Relaxed point defects in Ca2Se3O8 (P-1)

Each is one defect in a periodic cell, named by the atoms that it adds and removes. Nearby atoms may have rearranged, and its site needn't be the most stable one. Unless it was free, the lattice is the bulk crystal's, which may come from another functional.

F in place of one O atom (Ca12FO47Se18, charge +1), loosely relaxed in r2SCAN:
78
Lattice="6.5641 -8.1954 0.02 6.4249 0.5246 -8.6587 3.5712 7.6494 8.6506" pbc="T T T"
O 11.617 -5.719 -7.507
O 9.549 -2.975 -7.436
Se 8.319 -2.146 -6.571
O 6.16 0.53 -5.951
Ca 10.786 -4.14 -5.634
O 8.711 -2.781 -5.046
Se 7.121 1.749 -5.01
O 12.498 -5.364 -4.477
O 6.027 -2.443 -4.183
O 11.457 -2.367 -4.066
Se 4.888 -1.332 -3.705
Se 10.307 -1.214 -3.668
O 9.791 -4.983 -3.579
O 8.74 3.277 -3.594
Ca 7.752 -3.685 -3.054
Ca 13.24 -3.563 -2.979
O 6.21 -0.119 -2.736
O 11.245 -0.024 -2.701
O 4.093 -2.015 -2.418
O 15.037 -2.038 -2.393
O 9.373 -1.945 -2.43
Se 9.137 2.646 -2.072
Se 10.192 -5.551 -2.028
O 6.014 -4.596 -1.561
Se 7.418 -0.481 -1.564
Se 1.741 -0.358 -1.609
Se 12.722 -0.382 -1.582
O 11.52 -4.59 -1.517
O 10.482 3.572 -1.541
O 8.956 -4.698 -1.194
O 7.903 3.456 -1.19
O 12.364 -1.958 -1.115
O 6.966 -1.953 -0.988
Ca 4.745 -2.79 -0.297
Ca 10.237 -2.748 -0.319
O 1.376 0.623 -0.331
O 12.307 0.591 -0.317
Ca 9.259 5.43 -0.339
F 6.746 0.644 -0.231
O 4.255 -0.598 0.277
O 9.522 -0.622 0.317
O 15.242 -0.628 0.327
Ca 11.799 2.744 0.331
Ca 7.314 -5.439 0.351
Ca 6.24 2.863 0.368
O 4.138 1.964 1.088
O 8.64 -3.495 1.247
O 9.65 1.915 1.155
O 7.606 4.72 1.232
Se 3.771 0.377 1.522
O 10.547 4.578 1.542
O 6.059 -3.58 1.565
Se 9.3 0.345 1.65
Se 14.843 0.348 1.598
O 5.046 4.671 1.61
Se 7.405 -2.653 2.098
Se 6.403 5.616 2.064
O 1.504 2.043 2.42
O 6.994 2.032 2.404
O 12.558 2.002 2.421
O 10.834 -0.068 2.598
O 5.192 0.038 2.704
Ca 8.844 3.474 2.958
Ca 3.286 3.565 3.022
O 7.773 -3.258 3.638
Se 11.75 1.14 3.613
Se 6.172 1.23 3.643
O 6.841 5.1 3.651
O 10.536 2.194 4.12
O 5.024 2.358 4.137
O 4.052 5.334 4.526
Se 9.44 -1.761 5.038
O 7.841 2.756 5.032
Ca 5.763 4.106 5.658
O 10.4 -0.547 5.984
Se 8.236 2.124 6.558
O 7.009 2.955 7.432
O 4.981 5.705 7.506

F in place of one O atom (Ca12FO47Se18, charge -1), loosely relaxed in r2SCAN:
78
Lattice="6.5641 -8.1954 0.02 6.4249 0.5246 -8.6587 3.5712 7.6494 8.6506" pbc="T T T"
O 11.607 -5.732 -7.543
O 9.577 -2.884 -7.454
Se 8.329 -2.089 -6.584
O 6.1 0.526 -5.966
Ca 10.749 -4.103 -5.651
O 8.739 -2.708 -5.058
Se 7.071 1.72 -5.012
O 12.475 -5.353 -4.518
O 5.866 -2.335 -4.242
O 11.601 -2.302 -4.174
Se 4.665 -1.268 -3.758
O 9.855 -4.815 -3.57
Se 10.43 -1.222 -3.625
O 8.718 3.207 -3.577
Ca 13.228 -3.607 -2.969
Ca 7.712 -3.448 -3.01
O 5.643 -0.079 -2.77
O 11.411 -0.011 -2.691
O 3.912 -2.055 -2.462
O 9.681 -2.056 -2.38
O 15.029 -2.098 -2.402
Se 7.321 -0.575 -2.24
Se 10.18 -5.513 -2.071
Se 9.12 2.598 -2.037
Se 1.692 -0.372 -1.606
O 11.553 -4.654 -1.481
O 5.999 -4.627 -1.513
Se 12.838 -0.396 -1.545
O 10.458 3.555 -1.516
O 6.951 -1.978 -1.259
O 8.96 -4.682 -1.191
O 7.889 3.445 -1.191
O 12.445 -1.963 -1.074
Ca 4.855 -2.688 -0.398
Ca 10.279 -2.749 -0.284
O 1.364 0.626 -0.329
O 12.435 0.617 -0.303
Ca 9.216 5.38 -0.317
Ca 7.329 -5.429 0.342
O 15.219 -0.654 0.324
O 4.382 -0.529 0.287
F 7.49 0.792 0.311
O 9.797 -0.603 0.364
Ca 6.308 2.682 0.376
Ca 11.789 2.734 0.389
O 8.652 -3.514 1.248
O 4.154 1.947 1.211
O 9.668 1.983 1.167
O 7.581 4.658 1.24
O 6.08 -3.583 1.548
Se 9.14 0.408 1.483
O 4.996 4.57 1.538
O 10.566 4.608 1.544
Se 3.839 0.336 1.586
Se 14.792 0.346 1.571
Se 7.426 -2.673 2.105
Se 6.335 5.479 2.098
O 1.501 1.983 2.426
O 12.543 2.011 2.459
O 6.967 2.078 2.551
O 5.235 -0.002 2.763
O 10.694 0.06 2.835
Ca 3.298 3.51 3.036
Ca 8.836 3.483 3.023
O 7.81 -3.318 3.631
O 6.662 4.815 3.618
Se 6.179 1.217 3.748
Se 11.67 1.204 3.69
O 10.555 2.385 4.193
O 4.961 2.264 4.254
O 4.042 5.334 4.53
Se 9.407 -1.783 5.034
O 7.807 2.678 5.101
Ca 5.73 4.067 5.708
O 10.323 -0.567 6.023
Se 8.21 2.099 6.647
O 6.998 2.968 7.497
O 4.914 5.709 7.544

F in place of one O atom (Ca12FO47Se18, atomic moments summing to 0.8 μB), loosely relaxed in r2SCAN:
78
Lattice="6.5641 -8.1954 0.02 6.4249 0.5246 -8.6587 3.5712 7.6494 8.6506" pbc="T T T"
O 11.608 -5.723 -7.509
O 9.554 -2.945 -7.438
Se 8.319 -2.118 -6.577
O 6.126 0.524 -5.952
Ca 10.752 -4.148 -5.645
O 8.704 -2.743 -5.045
Se 7.098 1.733 -5.015
O 12.493 -5.355 -4.506
O 5.97 -2.32 -4.172
O 11.546 -2.343 -4.162
Se 4.738 -1.286 -3.707
Se 10.384 -1.238 -3.655
O 9.816 -4.938 -3.584
O 8.73 3.23 -3.6
Ca 7.753 -3.622 -3.035
Ca 13.242 -3.577 -2.992
O 11.347 -0.037 -2.711
O 5.735 -0.052 -2.646
O 3.969 -2.063 -2.441
O 9.575 -2.056 -2.419
O 15.046 -2.063 -2.416
Se 10.197 -5.552 -2.052
Se 9.115 2.633 -2.055
Se 7.298 -0.571 -2.003
Se 1.718 -0.369 -1.616
Se 12.802 -0.391 -1.579
O 6.009 -4.629 -1.536
O 11.545 -4.628 -1.517
O 10.472 3.561 -1.545
O 8.966 -4.708 -1.197
O 6.942 -2.019 -1.231
O 7.9 3.504 -1.212
O 12.43 -1.963 -1.107
Ca 4.77 -2.772 -0.34
Ca 10.285 -2.756 -0.312
O 1.37 0.619 -0.339
O 12.402 0.608 -0.328
Ca 9.233 5.416 -0.341
F 7.321 0.83 0.082
O 9.726 -0.59 0.249
Ca 7.328 -5.445 0.343
O 4.373 -0.578 0.287
O 15.237 -0.628 0.318
Ca 11.779 2.731 0.344
Ca 6.303 2.765 0.366
O 4.169 1.947 1.144
O 9.635 1.983 1.094
O 8.648 -3.501 1.224
O 7.598 4.713 1.23
Se 9.155 0.402 1.434
O 6.075 -3.59 1.541
O 10.547 4.605 1.543
Se 3.85 0.346 1.555
Se 14.816 0.344 1.585
O 5.025 4.62 1.575
Se 7.419 -2.667 2.088
Se 6.367 5.555 2.079
O 1.513 1.996 2.417
O 12.507 1.977 2.418
O 7.002 2.083 2.501
O 5.254 0.02 2.734
O 10.62 0.024 2.705
Ca 3.302 3.53 3.013
Ca 8.842 3.51 2.993
O 7.806 -3.297 3.615
Se 11.633 1.146 3.61
O 6.768 4.962 3.631
Se 6.195 1.236 3.702
O 10.527 2.312 4.149
O 4.993 2.308 4.196
O 4.056 5.332 4.506
Se 9.434 -1.773 5.015
O 7.823 2.734 5.069
Ca 5.736 4.079 5.676
O 10.374 -0.555 5.98
Se 8.22 2.107 6.595
O 7.004 2.952 7.468
O 4.946 5.704 7.517
